Relaxed structures from a DFT study of an As dangling bond (backed by two Ga and one Al) near the interface of Al2O3 on As-terminated GaAs(001)

They can include metastable forms and reference structures, such as a clean host or a free molecule. Learned potentials proposed many of the starting structures, and made any amorphous part.

A reaction's end (Al56As56Ga48H5O78, charge +1), relaxed in r2SCAN:
243
Lattice="11.3358 0 0 0 11.3358 0 -0.0883 -0.3394 31.3893" pbc="T T T"
As 3.584 3.557 0.276
As 1.083 6.53 0.281
As 7.457 7.386 0.34
As 0.874 0.387 0.371
H 9.398 4.643 0.425
H 0.043 5.476 0.584
As 10.3 10.045 0.566
As 4.822 10.19 0.732
As 6.545 0.609 0.923
Ga 11.238 2.494 1.636
Ga 5.31 2.672 1.735
Ga 2.69 5.31 1.713
Ga 8.204 5.625 1.816
Ga 0.021 8.104 1.803
Ga 5.815 8.253 1.929
Ga 2.73 11.027 1.91
Ga 8.554 10.969 2.101
As 6.981 3.925 3.083
As 4.201 6.77 3.086
As 1.303 3.885 3.174
As 9.855 6.77 3.224
As 4.092 1.181 3.305
As 9.932 1.189 3.3
As 1.41 9.499 3.274
As 7.12 9.577 3.481
Ga 8.428 2.571 4.638
Ga 11.257 5.292 4.622
Ga 5.588 5.362 4.567
Ga 2.683 2.561 4.713
Ga 2.835 8.099 4.66
Ga 11.314 10.996 4.661
Ga 5.577 11.068 4.698
Ga 8.506 8.114 4.803
As 4.186 3.965 6.038
As 1.369 6.705 6.035
As 1.349 1.074 6.105
As 7.027 1.142 6.059
As 9.833 3.946 6.079
As 6.999 6.705 6.083
As 4.19 9.585 6.065
As 9.922 9.594 6.106
Ga 5.6 2.548 7.471
Ga 11.251 2.493 7.493
Ga 2.78 5.341 7.503
Ga 8.425 5.33 7.524
Ga -0.008 8.146 7.483
Ga 5.612 8.18 7.487
Ga 2.784 10.997 7.513
Ga 8.453 11.023 7.478
As 4.214 1.105 8.882
As 9.853 1.086 8.915
As 1.354 3.904 8.89
As 7.013 3.916 8.918
As 4.194 6.773 8.901
As 9.874 6.759 8.881
As 1.376 9.559 8.906
As 7.041 9.593 8.883
Ga 2.786 2.499 10.317
Ga 8.432 2.501 10.335
Ga 11.268 5.325 10.305
Ga 5.618 5.366 10.319
Ga 2.785 8.169 10.348
Ga 8.46 8.168 10.308
Ga 5.642 11.036 10.307
Ga 11.274 10.963 10.309
As 1.369 1.043 11.685
As 4.206 3.953 11.709
As 9.816 3.957 11.725
As 1.36 6.715 11.724
As 7.06 6.751 11.739
As 4.218 9.622 11.701
As 9.846 9.568 11.743
As 7.061 1.077 11.764
Ga 11.23 2.458 13.019
Ga 5.663 2.578 13.114
Ga 11.239 8.092 13.122
Ga 5.66 8.229 13.089
Ga 2.78 5.32 13.173
Ga 2.812 11.016 13.152
Ga 8.469 10.985 13.223
Ga 8.424 5.341 13.254
As 1.34 3.773 14.436
As 9.933 1.097 14.541
As 4.239 1.2 14.489
As 4.269 6.82 14.503
As 1.362 9.499 14.461
As 7.017 9.547 14.62
As 7.014 3.897 14.687
As 9.887 6.734 14.67
Ga 11.21 5.039 15.905
Ga 2.81 8.184 15.924
Ga 0.094 10.981 15.903
Ga 5.644 11.142 15.904
Ga 2.778 2.503 15.997
Ga 5.468 5.318 16.027
Ga 8.517 2.435 16.08
Ga 8.522 8.229 16.124
As 1.895 6.072 17.01
As 3.689 10.203 17.148
As 9.56 10.154 17.139
As 1.835 0.613 17.396
As 3.68 4.353 17.44
As 7.027 1.028 17.54
As 10.121 3.58 17.494
As 7.046 6.685 17.493
H 5.929 2.114 17.718
H 1.4 6.299 18.425
Al 8.7 5.207 18.573
Al 10.049 9.837 19.398
Al 4.254 10.252 19.489
O 9.748 6.109 19.666
Al 6.41 7.389 19.712
O 10.916 8.325 19.94
O 5.083 8.726 20.008
O 5.321 0.278 20.081
O 8.193 4.337 20.14
O 8.421 10.127 20.111
O 2.74 1.983 20.243
O 2.254 7.491 20.217
O 2.588 10.306 20.164
Al 7.279 0.121 20.27
Al 1.489 0.566 20.379
O 5.49 3.241 20.405
O 5.146 6.249 20.438
Al 1.207 9.068 20.376
O 0.071 10.648 20.401
O 8.267 1.596 20.549
Al 4.455 1.787 20.552
O 0.27 1.958 20.585
O 0.368 4.625 20.599
Al 3.958 7.542 20.691
Al 7.255 3.063 20.797
O 2.855 4.68 20.788
Al 1.56 5.908 20.753
O 7.762 7.738 20.779
Al 1.547 3.262 20.911
Al 9.9 4.751 20.897
Al 9.609 7.416 20.895
Al 4.605 4.691 21.114
Al 9.997 1.657 21.266
Al 7.891 9.232 21.844
O 9.71 3.266 22.052
O 9.753 6.05 22.147
O 9.625 8.896 22.137
O 7.216 10.912 22.104
O 1.083 9.049 22.154
O 1.784 0.607 22.256
O 4.415 1.685 22.325
O 3.785 7.7 22.429
Al 10.954 10.121 22.362
O 10.159 0.403 22.485
O 1.34 6.362 22.481
O 7.023 2.903 22.579
O 4.86 4.523 22.834
O 1.501 3.431 22.859
Al 3.417 0.372 22.986
Al 2.09 7.903 22.996
O 4.159 10.225 22.954
O 6.706 8.511 23.159
Al 4.962 8.79 23.252
Al 5.461 2.595 23.425
Al 8.584 3.056 23.4
Al 1.365 1.788 23.542
Al 7.533 0.218 23.73
Al 1.328 5.045 23.66
Al 9.549 5.927 23.864
O 8.655 1.544 24.221
O 11.228 10.329 24.169
O 6.033 0.93 24.352
O 8.514 4.502 24.362
Al 10.069 0.407 24.505
O 2.764 1.113 24.468
O 8.768 7.373 24.454
O 8.673 10.406 24.547
O -0.008 1.803 24.594
Al 4.615 5.048 24.564
O 11.114 5.349 24.613
O 2.77 5.591 24.564
O 2.08 8.466 24.659
Al 6.759 7.651 24.808
O 4.968 3.313 24.93
O 4.947 8.218 24.926
O 6.3 5.919 25.019
Al 9.133 8.88 25.321
Al 0.801 9.513 25.375
Al 7.518 4.88 25.827
Al 3.51 8.983 25.786
O 4.274 10.578 25.944
Al 5.64 0.347 25.978
Al 2.884 0.527 26.149
Al 2.733 6.022 26.343
O 7.594 8.499 26.265
O 10.75 8.739 26.271
Al 0.026 1.968 26.374
Al 10.835 5.1 26.423
O 1.926 10.34 26.384
O 10.334 0.502 26.472
O 4.144 5.021 26.479
O 9.015 5.598 26.622
Al 4.744 3.372 26.699
O 4.492 1.503 26.822
O 1.76 1.87 26.782
O 7.014 0.042 26.919
O 1.131 5.614 26.943
O 10.648 3.454 26.959
O 6.566 3.825 26.954
O 3.178 7.666 26.952
Al 7.74 8.385 27.99
Al 11.141 8.668 28.078
Al 10.366 0.301 28.231
O 3.767 3.127 28.418
Al 8.859 5.627 28.402
Al 1.809 2.356 28.523
O 7.455 6.728 28.532
Al 6.97 0.117 28.631
O 9.44 8.588 28.612
Al 4.476 1.366 28.717
O -0.058 1.739 28.663
Al 6.814 3.559 28.724
O 10.568 5.466 28.72
O 1.053 7.603 28.674
Al 2.968 7.697 28.741
O 0.211 10.321 28.653
O 8.469 4.016 28.914
Al 1.057 5.726 28.878
O 5.17 -0.267 28.981
O 6.252 1.911 28.987
Al 10.626 3.5 28.988
O 8.844 0.027 29.09
O 2.698 0.869 29.057
O 1.124 3.88 29.107
O 2.916 5.896 29.084
O 7.16 9.532 29.229
O 4.857 7.787 29.28
O 5.657 4.844 29.396
O 2.946 9.414 29.368
Al 1.763 10.74 29.531
Al 3.897 4.477 29.62
Al 6.097 6.55 29.727
Al 4.751 9.537 29.732
Al 8.854 9.747 29.922
H 6.836 0.429 30.857
As 9.627 2.868 31.29

A reaction's end (Al56As56Ga48H5O78, charge +1), relaxed in r2SCAN:
243
Lattice="11.3358 0 0 0 11.3358 0 -0.0883 -0.3394 31.3893" pbc="T T T"
As 3.612 3.538 0.27
As 1.06 6.499 0.273
As 7.491 7.175 0.343
As 0.88 0.418 0.379
As 10.309 10.062 0.549
H 11.3 5.495 0.577
As 4.859 10.122 0.748
As 6.549 0.577 0.924
Ga 8.219 4.931 1.062
Ga 11.128 2.491 1.662
Ga 2.672 5.269 1.702
Ga 5.325 2.645 1.761
Ga 0.081 8.144 1.755
Ga 5.869 8.127 1.903
Ga 2.758 11.015 1.892
Ga 8.555 10.943 2.093
H 9.162 5.976 2.58
As 7.032 3.919 3.03
As 4.195 6.732 3.07
As 1.288 3.854 3.166
As 9.919 1.144 3.325
As 4.101 1.156 3.305
As 1.446 9.5 3.272
As 10.042 6.926 3.396
As 7.124 9.525 3.45
Ga 5.628 5.343 4.513
Ga 8.416 2.557 4.618
Ga 2.696 2.549 4.704
Ga 0.004 5.272 4.687
Ga 2.865 8.082 4.653
Ga 0.006 10.981 4.67
Ga 5.598 11.037 4.68
Ga 8.495 8.151 4.865
As 4.222 3.954 6.013
As 1.37 1.066 6.109
As 7.041 1.118 6.053
As 9.839 3.928 6.069
As 1.426 6.703 6.074
As 7.009 6.679 6.08
As 4.211 9.569 6.063
As 9.948 9.604 6.139
Ga 5.613 2.529 7.46
Ga 11.264 2.484 7.491
Ga 2.835 5.321 7.513
Ga 8.444 5.312 7.522
Ga 0.015 8.135 7.502
Ga 5.63 8.162 7.487
Ga 2.804 10.984 7.513
Ga 8.471 11.029 7.496
As 4.231 1.093 8.882
As 9.873 1.086 8.929
As 1.378 3.894 8.884
As 7.027 3.899 8.913
As 9.889 6.744 8.883
As 4.225 6.762 8.917
As 1.398 9.553 8.914
As 7.059 9.581 8.883
Ga 2.801 2.488 10.317
Ga 8.447 2.497 10.342
Ga 11.289 5.313 10.304
Ga 5.645 5.351 10.326
Ga 8.476 8.158 10.311
Ga 5.659 11.025 10.307
Ga 11.292 10.956 10.316
Ga 2.804 8.158 10.354
As 1.385 1.036 11.69
As 4.22 3.943 11.71
As 9.834 3.952 11.728
As 1.375 6.706 11.726
As 7.08 6.741 11.745
As 4.234 9.615 11.704
As 9.861 9.56 11.745
As 7.075 1.069 11.765
Ga 11.244 2.451 13.022
Ga 5.677 2.569 13.116
Ga 11.252 8.084 13.125
Ga 5.675 8.22 13.091
Ga 2.793 5.311 13.175
Ga 2.827 11.008 13.156
Ga 8.483 10.979 13.225
Ga 8.443 5.335 13.26
As 1.351 3.768 14.44
As 9.945 1.091 14.543
As 4.251 1.193 14.49
As 4.28 6.813 14.503
As 1.374 9.492 14.463
As 7.029 9.542 14.621
As 7.027 3.891 14.688
As 9.901 6.73 14.677
Ga 11.222 5.033 15.912
Ga 2.822 8.178 15.926
Ga 0.105 10.975 15.904
Ga 5.654 11.135 15.906
Ga 2.79 2.496 15.997
Ga 5.48 5.312 16.027
Ga 8.528 2.431 16.083
Ga 8.531 8.226 16.127
As 1.91 6.064 17.013
As 3.698 10.199 17.149
As 9.567 10.153 17.138
As 1.843 0.61 17.396
As 3.694 4.345 17.44
As 7.033 1.025 17.541
As 10.123 3.582 17.501
As 7.046 6.689 17.493
H 5.936 2.111 17.714
H 1.419 6.292 18.429
Al 8.699 5.212 18.574
Al 10.045 9.843 19.4
Al 4.251 10.259 19.492
O 9.744 6.117 19.667
Al 6.406 7.396 19.713
O 10.913 8.332 19.943
O 5.08 8.734 20.012
O 5.315 0.287 20.08
O 8.187 4.346 20.139
O 8.417 10.135 20.111
O 2.733 1.993 20.241
O 2.25 7.501 20.217
O 2.584 10.315 20.164
Al 7.274 0.129 20.268
Al 1.484 0.575 20.379
O 5.482 3.248 20.403
O 5.14 6.257 20.436
Al 1.204 9.077 20.378
O 0.067 10.656 20.4
O 8.261 1.605 20.546
Al 4.447 1.795 20.553
O 0.264 1.966 20.583
O 0.362 4.635 20.599
Al 3.954 7.551 20.693
Al 7.248 3.071 20.794
O 2.849 4.69 20.785
Al 1.553 5.918 20.753
O 7.758 7.747 20.779
Al 1.541 3.272 20.909
Al 9.894 4.76 20.898
Al 9.605 7.424 20.897
Al 4.599 4.698 21.11
Al 9.991 1.665 21.262
Al 7.885 9.242 21.843
O 9.703 3.274 22.048
O 9.75 6.059 22.149
O 9.62 8.906 22.137
O 7.209 10.922 22.102
O 1.079 9.06 22.155
O 1.777 0.618 22.256
O 4.404 1.694 22.326
O 3.78 7.71 22.43
Al 10.948 10.131 22.361
O 10.15 0.412 22.481
O 1.333 6.373 22.481
O 7.013 2.91 22.575
O 4.853 4.53 22.83
O 1.494 3.444 22.858
Al 3.407 0.383 22.993
Al 2.084 7.914 22.998
O 4.15 10.236 22.955
O 6.697 8.523 23.156
Al 4.955 8.803 23.251
Al 5.448 2.609 23.421
Al 8.575 3.064 23.394
Al 1.354 1.8 23.538
Al 7.519 0.228 23.731
Al 1.319 5.058 23.662
Al 9.542 5.938 23.867
O 8.642 1.554 24.217
O 11.221 10.343 24.168
O 8.504 4.512 24.35
O 6.02 0.94 24.353
O 8.758 7.386 24.447
Al 10.058 0.418 24.497
O 2.745 1.124 24.474
O 8.665 10.419 24.545
O -0.025 1.819 24.58
Al 4.604 5.059 24.56
O 11.108 5.366 24.619
O 2.763 5.606 24.563
O 2.073 8.481 24.661
Al 6.753 7.661 24.803
O 4.939 3.319 24.925
O 4.941 8.232 24.926
O 6.288 5.928 25.007
Al 9.125 8.891 25.317
Al 0.792 9.526 25.375
Al 7.506 4.888 25.812
Al 3.503 8.99 25.787
O 4.252 10.589 25.945
Al 5.618 0.358 25.978
Al 2.859 0.54 26.158
Al 2.728 6.034 26.344
O 7.585 8.515 26.257
O 10.741 8.75 26.267
Al 0.004 1.993 26.354
Al 10.826 5.12 26.435
O 1.904 10.354 26.395
O 10.323 0.525 26.472
O 4.139 5.035 26.477
O 8.999 5.615 26.598
Al 4.724 3.381 26.695
O 4.47 1.513 26.824
O 1.727 1.883 26.792
O 6.987 0.041 26.922
O 6.555 3.824 26.931
O 1.132 5.62 26.946
O 10.631 3.47 26.953
O 3.171 7.676 26.956
Al 7.726 8.405 27.983
Al 11.133 8.685 28.075
Al 10.351 0.329 28.233
O 3.742 3.141 28.415
Al 8.84 5.651 28.375
Al 1.761 2.371 28.537
O 7.435 6.742 28.5
Al 6.949 0.132 28.634
O 9.428 8.604 28.602
Al 4.451 1.382 28.721
O 11.235 1.77 28.7
Al 6.81 3.562 28.697
O 10.55 5.5 28.68
O 1.043 7.618 28.675
Al 2.959 7.705 28.746
O 0.192 10.341 28.656
O 8.475 4.019 28.863
Al 1.043 5.738 28.88
O 5.15 -0.252 28.998
O 6.237 1.924 28.979
Al 10.565 3.529 28.994
O 8.824 0.043 29.076
O 2.67 0.883 29.053
O 1.077 3.897 29.127
O 2.904 5.903 29.093
O 7.152 9.539 29.236
O 4.85 7.794 29.282
O 5.654 4.849 29.364
O 2.936 9.424 29.377
Al 1.749 10.75 29.532
Al 3.897 4.485 29.616
Al 6.098 6.557 29.714
Al 4.741 9.544 29.741
Al 8.854 9.771 29.902
H 6.848 0.397 30.86
As 9.549 2.989 31.345

A reaction's end (Al56As56Ga48H5O78, charge +1), relaxed in r2SCAN:
243
Lattice="11.3358 0 0 0 11.3358 0 -0.0883 -0.3394 31.3893" pbc="T T T"
As 9.636 3.511 0.031
As 3.635 3.627 0.315
As 1.13 6.612 0.26
As 7.548 7.31 0.308
As 0.872 0.367 0.379
As 10.305 10.015 0.563
H 0.313 5.392 0.651
As 4.858 10.176 0.731
As 6.561 0.618 0.923
Ga 8.584 5.295 1.411
Ga 3.056 5.66 1.407
Ga 11.127 2.446 1.544
Ga 5.383 2.695 1.788
Ga 0.022 8.084 1.861
Ga 5.957 8.248 1.875
Ga 2.756 11.017 1.903
Ga 8.577 10.968 2.088
H 2.098 4.704 2.766
As 7.082 3.982 3.018
As 9.83 6.678 3.148
As 4.323 6.845 3.118
As 4.115 1.175 3.299
As 9.941 1.177 3.319
As 1.123 3.657 3.34
As 1.433 9.501 3.275
As 7.165 9.577 3.479
Ga 5.675 5.32 4.533
Ga 8.397 2.575 4.608
Ga 11.196 5.314 4.666
Ga 2.843 8.107 4.666
Ga 8.543 8.054 4.748
Ga -0.008 10.974 4.67
Ga 5.597 11.049 4.69
Ga 2.735 2.481 4.793
As 4.225 3.964 6.026
As 1.392 6.681 6.03
As 1.354 1.026 6.148
As 7.042 1.123 6.055
As 9.81 3.914 6.098
As 7.023 6.693 6.076
As 9.931 9.55 6.086
As 4.21 9.572 6.071
Ga 5.618 2.528 7.469
Ga 11.254 2.478 7.505
Ga 2.803 5.319 7.501
Ga 8.425 5.313 7.536
Ga 0.008 8.127 7.478
Ga 5.634 8.158 7.483
Ga 2.801 10.96 7.541
Ga 8.469 10.992 7.462
As 4.229 1.09 8.886
As 9.859 1.058 8.914
As 1.369 3.889 8.888
As 7.017 3.897 8.927
As 9.888 6.741 8.88
As 4.21 6.756 8.9
As 1.385 9.528 8.919
As 7.056 9.576 8.881
Ga 2.796 2.482 10.319
Ga 8.442 2.479 10.335
Ga 5.625 5.348 10.325
Ga 11.281 5.309 10.305
Ga 8.473 8.151 10.308
Ga 11.282 10.943 10.312
Ga 5.657 11.019 10.307
Ga 2.798 8.143 10.354
As 1.377 1.026 11.685
As 4.211 3.937 11.714
As 9.826 3.939 11.722
As 1.369 6.695 11.73
As 7.07 6.735 11.739
As 4.228 9.606 11.699
As 9.854 9.551 11.747
As 7.07 1.061 11.767
Ga 11.238 2.442 13.019
Ga 5.672 2.563 13.115
Ga 11.247 8.076 13.125
Ga 5.669 8.214 13.089
Ga 2.785 5.303 13.179
Ga 2.821 10.999 13.151
Ga 8.477 10.971 13.226
Ga 8.434 5.325 13.252
As 1.343 3.758 14.44
As 9.94 1.085 14.543
As 4.245 1.185 14.488
As 4.274 6.806 14.503
As 1.369 9.485 14.462
As 7.022 9.534 14.621
As 7.021 3.884 14.687
As 9.893 6.72 14.672
Ga 11.214 5.026 15.91
Ga 2.816 8.171 15.925
Ga 0.1 10.968 15.902
Ga 5.647 11.128 15.905
Ga 2.784 2.489 15.996
Ga 5.474 5.306 16.026
Ga 8.523 2.425 16.082
Ga 8.526 8.217 16.125
As 1.903 6.057 17.011
As 9.562 10.145 17.136
As 3.692 10.193 17.149
As 1.838 0.604 17.394
As 3.687 4.338 17.438
As 7.029 1.018 17.539
As 10.118 3.576 17.501
As 7.041 6.684 17.492
H 5.932 2.105 17.715
H 1.412 6.286 18.427
Al 8.695 5.209 18.572
Al 10.043 9.841 19.399
Al 4.248 10.258 19.492
O 9.742 6.114 19.664
Al 6.404 7.393 19.711
O 10.911 8.33 19.941
O 5.078 8.733 20.01
O 5.312 0.286 20.08
O 8.185 4.344 20.138
O 8.415 10.134 20.109
O 2.731 1.989 20.242
O 2.247 7.499 20.214
O 2.581 10.313 20.166
Al 7.272 0.128 20.264
Al 1.482 0.571 20.381
O 5.48 3.246 20.402
O 5.137 6.255 20.436
Al 1.201 9.075 20.377
O 0.064 10.654 20.399
O 8.259 1.604 20.544
Al 4.445 1.793 20.554
O 0.263 1.963 20.584
O 0.36 4.632 20.596
Al 1.552 5.915 20.75
Al 3.952 7.549 20.69
Al 7.246 3.069 20.793
O 2.847 4.686 20.784
O 7.756 7.745 20.776
Al 1.539 3.269 20.908
Al 9.893 4.758 20.896
Al 9.603 7.422 20.893
Al 4.597 4.696 21.11
Al 9.988 1.663 21.262
Al 7.883 9.242 21.839
O 9.702 3.272 22.047
O 9.748 6.057 22.145
O 9.617 8.905 22.135
O 7.207 10.922 22.1
O 1.075 9.058 22.155
O 1.775 0.615 22.26
O 4.401 1.696 22.327
O 3.777 7.712 22.427
Al 10.945 10.129 22.363
O 10.149 0.41 22.483
O 1.334 6.371 22.477
O 7.013 2.909 22.573
O 4.852 4.527 22.83
O 1.49 3.44 22.858
Al 3.405 0.387 22.997
Al 2.082 7.912 22.996
O 4.144 10.238 22.958
O 6.695 8.523 23.151
Al 4.952 8.805 23.247
Al 5.45 2.61 23.421
Al 8.574 3.064 23.394
Al 1.348 1.798 23.538
Al 7.516 0.229 23.728
Al 1.322 5.056 23.658
Al 9.542 5.937 23.863
O 8.64 1.554 24.217
O 11.215 10.338 24.173
O 6.017 0.939 24.349
O 8.504 4.512 24.35
O 8.76 7.387 24.443
Al 10.051 0.414 24.503
O 2.741 1.131 24.477
O 8.662 10.42 24.544
O -0.028 1.808 24.587
Al 4.609 5.059 24.56
O 11.109 5.361 24.609
O 2.766 5.603 24.56
O 2.068 8.476 24.659
Al 6.751 7.663 24.799
O 4.959 3.324 24.929
O 4.938 8.233 24.922
O 6.292 5.931 25.007
Al 9.125 8.892 25.314
Al 0.789 9.519 25.377
Al 7.511 4.892 25.816
Al 3.5 8.995 25.782
O 4.255 10.592 25.944
Al 5.62 0.362 25.977
Al 2.858 0.539 26.157
O 7.581 8.518 26.248
Al 2.732 6.037 26.34
O 10.736 8.751 26.272
Al -0.007 1.989 26.358
Al 10.83 5.111 26.42
O 1.911 10.347 26.388
O 10.311 0.529 26.497
O 4.142 5.035 26.474
O 9.011 5.615 26.596
Al 4.739 3.387 26.699
O 4.465 1.517 26.819
O 1.712 1.858 26.817
O 6.993 0.057 26.918
O 6.564 3.836 26.944
O 1.13 5.625 26.934
O 3.176 7.679 26.95
O 10.643 3.471 26.956
Al 7.721 8.403 27.972
Al 11.124 8.694 28.083
Al 10.336 0.331 28.264
O 3.772 3.148 28.419
Al 8.85 5.655 28.373
O 7.437 6.737 28.484
Al 6.951 0.137 28.631
Al 1.724 2.36 28.556
O 9.417 8.608 28.606
Al 4.455 1.393 28.712
O 11.209 1.78 28.748
Al 6.824 3.57 28.712
O 10.556 5.512 28.697
O 1.046 7.626 28.665
Al 2.966 7.714 28.739
O 0.198 10.349 28.657
O 8.495 4.018 28.862
Al 1.047 5.743 28.853
O 5.149 -0.239 28.985
O 6.244 1.93 28.98
Al 10.558 3.551 29.047
O 8.81 0.019 29.109
O 2.672 0.906 29.092
O 1.084 3.906 29.13
O 2.907 5.905 29.064
O 7.115 9.532 29.216
O 4.849 7.788 29.288
O 5.672 4.86 29.384
O 2.951 9.433 29.365
Al 1.758 10.748 29.534
Al 3.911 4.501 29.592
Al 6.119 6.571 29.726
Al 4.769 9.547 29.725
Al 8.809 9.729 29.939
H 6.846 0.46 30.858

A reaction's end (Al56As56Ga48H5O78, charge +1), relaxed in r2SCAN:
243
Lattice="11.3358 0 0 0 11.3358 0 -0.0883 -0.3394 31.3893" pbc="T T T"
As 10.131 3.979 0.2
As 3.569 3.563 0.293
As 7.498 7.329 0.332
As 0.85 0.38 0.391
As 1.812 7.198 0.408
H 11.21 5.007 0.452
As 10.299 10.006 0.58
As 4.816 10.144 0.746
As 6.521 0.58 0.93
Ga 8.492 5.408 1.57
Ga 11.28 2.455 1.743
Ga 2.761 5.352 1.743
Ga 5.326 2.683 1.758
Ga 0.105 8.117 1.883
Ga 5.871 8.201 1.919
Ga 2.741 11.024 1.923
Ga 8.55 10.936 2.096
As 7.042 3.964 3.028
As 4.271 6.766 3.146
As 1.359 3.904 3.194
As 9.889 6.727 3.167
As 4.117 1.178 3.312
As 9.905 1.173 3.311
As 1.439 9.546 3.348
As 7.136 9.552 3.482
Ga 8.411 2.6 4.62
Ga 11.282 5.306 4.618
Ga 5.678 5.358 4.571
Ga 2.744 2.584 4.728
Ga 2.877 8.107 4.687
Ga 0.003 11.027 4.699
Ga 5.609 11.061 4.701
Ga 8.571 8.093 4.759
As 4.251 3.976 6.046
As 1.401 6.705 6.042
As 1.383 1.109 6.118
As 7.054 1.141 6.059
As 9.856 3.945 6.068
As 7.066 6.712 6.086
As 4.227 9.592 6.085
As 9.945 9.59 6.101
Ga 5.632 2.542 7.481
Ga 11.271 2.508 7.5
Ga 2.817 5.339 7.502
Ga 8.466 5.326 7.529
Ga 0.02 8.148 7.482
Ga 5.657 8.175 7.486
Ga 2.808 11.005 7.518
Ga 8.479 11.018 7.476
As 4.239 1.106 8.891
As 9.878 1.084 8.914
As 1.382 3.911 8.895
As 7.045 3.915 8.922
As 4.228 6.773 8.901
As 9.906 6.76 8.887
As 1.401 9.562 8.907
As 7.07 9.593 8.891
Ga 2.805 2.498 10.32
Ga 8.457 2.496 10.338
Ga 11.295 5.327 10.311
Ga 5.643 5.359 10.32
Ga 2.811 8.166 10.344
Ga 8.484 8.163 10.312
Ga 5.663 11.031 10.311
Ga 11.294 10.961 10.31
As 1.387 1.039 11.688
As 4.225 3.949 11.713
As 9.839 3.954 11.728
As 1.383 6.715 11.729
As 7.081 6.746 11.743
As 4.237 9.618 11.705
As 9.866 9.564 11.747
As 7.08 1.073 11.767
Ga 11.245 2.45 13.022
Ga 5.678 2.569 13.116
Ga 11.254 8.086 13.125
Ga 5.674 8.22 13.091
Ga 2.794 5.314 13.175
Ga 2.826 11.009 13.154
Ga 8.483 10.978 13.224
Ga 8.441 5.332 13.256
As 1.352 3.766 14.44
As 9.944 1.089 14.544
As 4.25 1.191 14.492
As 4.279 6.812 14.506
As 1.372 9.492 14.465
As 7.027 9.54 14.622
As 7.026 3.888 14.69
As 9.9 6.727 14.676
Ga 11.218 5.027 15.909
Ga 2.817 8.173 15.925
Ga 0.101 10.972 15.905
Ga 5.649 11.129 15.908
Ga 2.787 2.492 16
Ga 5.474 5.306 16.025
Ga 8.523 2.421 16.083
Ga 8.527 8.22 16.125
As 1.905 6.056 17.015
As 9.564 10.145 17.141
As 3.692 10.191 17.149
As 1.84 0.602 17.399
As 3.69 4.34 17.443
As 7.028 1.014 17.546
As 10.122 3.571 17.497
As 7.036 6.679 17.493
H 5.929 2.098 17.725
H 1.407 6.273 18.433
Al 8.681 5.188 18.563
Al 10.03 9.817 19.401
Al 4.232 10.229 19.492
O 9.723 6.09 19.66
Al 6.384 7.366 19.714
O 10.894 8.303 19.947
O 5.059 8.703 20.016
O 5.299 0.254 20.085
O 8.17 4.31 20.129
O 8.401 10.101 20.114
O 2.232 7.473 20.223
O 2.566 10.284 20.17
Al 7.258 0.095 20.265
O 2.716 1.96 20.253
Al 1.468 0.542 20.387
O 5.463 3.213 20.405
O 5.121 6.226 20.444
Al 1.186 9.046 20.384
O 0.049 10.625 20.41
O 8.246 1.569 20.552
Al 4.43 1.759 20.559
O 0.247 1.932 20.59
O 0.341 4.602 20.598
Al 1.532 5.888 20.745
Al 3.936 7.521 20.702
Al 7.231 3.036 20.789
O 2.827 4.657 20.789
O 7.731 7.715 20.787
Al 1.521 3.239 20.91
Al 9.873 4.727 20.886
Al 9.58 7.395 20.889
Al 4.578 4.663 21.109
Al 9.973 1.63 21.267
Al 7.861 9.208 21.85
O 9.684 3.242 22.049
O 9.717 6.027 22.133
O 9.596 8.87 22.143
O 7.188 10.887 22.105
O 1.06 9.028 22.163
O 1.758 0.582 22.268
O 4.386 1.658 22.333
O 3.759 7.678 22.44
Al 10.926 10.092 22.367
O 10.134 0.377 22.491
O 1.309 6.342 22.474
O 6.994 2.873 22.571
O 4.829 4.484 22.831
O 1.47 3.406 22.861
Al 3.386 0.355 23.007
Al 2.061 7.878 23.005
O 4.115 10.202 22.981
O 6.668 8.493 23.173
Al 4.924 8.77 23.272
Al 5.433 2.577 23.423
Al 8.554 3.027 23.392
Al 1.329 1.764 23.544
Al 1.302 5.024 23.647
Al 7.492 0.192 23.734
Al 9.504 5.907 23.842
O 8.62 1.518 24.22
O 11.187 10.293 24.18
O 8.476 4.478 24.347
O 5.997 0.902 24.36
Al 10.028 0.374 24.5
O 2.724 1.103 24.487
O 2.747 5.573 24.55
O 8.738 7.349 24.455
O -0.047 1.766 24.593
Al 4.585 5.021 24.557
O 11.071 5.32 24.579
O 8.636 10.383 24.553
O 2.041 8.423 24.676
Al 6.719 7.633 24.818
O 4.96 3.292 24.937
O 4.907 8.198 24.948
O 6.264 5.898 25.008
Al 9.101 8.855 25.325
Al 0.762 9.475 25.384
Al 7.477 4.854 25.808
Al 3.465 8.965 25.818
Al 5.603 0.328 25.991
O 4.237 10.558 25.965
Al 2.842 0.501 26.166
Al 2.717 6.02 26.328
O 7.562 8.473 26.268
O 10.71 8.712 26.287
Al -0.028 1.936 26.363
Al 10.783 5.068 26.367
O 1.892 10.306 26.383
O 10.286 0.482 26.504
O 4.114 4.999 26.468
O 8.975 5.557 26.606
Al 4.715 3.354 26.707
O 4.45 1.486 26.831
O 1.687 1.818 26.824
O 6.976 0.025 26.934
O 10.613 3.433 26.939
O 1.092 5.584 26.872
O 6.547 3.809 26.96
O 3.136 7.646 26.987
Al 7.704 8.352 27.993
Al 11.098 8.65 28.099
Al 10.307 0.281 28.272
O 3.741 3.112 28.424
Al 8.822 5.593 28.384
O 7.421 6.683 28.513
Al 6.926 0.083 28.648
Al 1.729 2.326 28.557
O 9.395 8.568 28.627
Al 4.436 1.357 28.733
O 11.157 1.75 28.746
Al 6.805 3.529 28.72
O 10.533 5.466 28.689
Al 1.029 5.676 28.732
O 0.997 7.55 28.677
O 0.178 10.308 28.668
Al 2.925 7.659 28.804
Al 10.533 3.51 28.948
O 8.502 3.934 28.899
O 5.128 -0.278 29.001
O 6.228 1.894 28.999
O 2.856 5.83 29.039
O 8.787 -0.015 29.137
O 2.649 0.862 29.085
O 1.047 3.868 29.086
O 7.097 9.49 29.224
O 4.815 7.743 29.311
O 2.921 9.408 29.343
O 5.655 4.817 29.4
Al 3.886 4.455 29.624
Al 1.734 10.716 29.554
Al 4.722 9.508 29.738
Al 6.087 6.531 29.755
Al 8.786 9.686 29.967
H 6.823 0.379 30.86
H 0.771 6.016 30.933
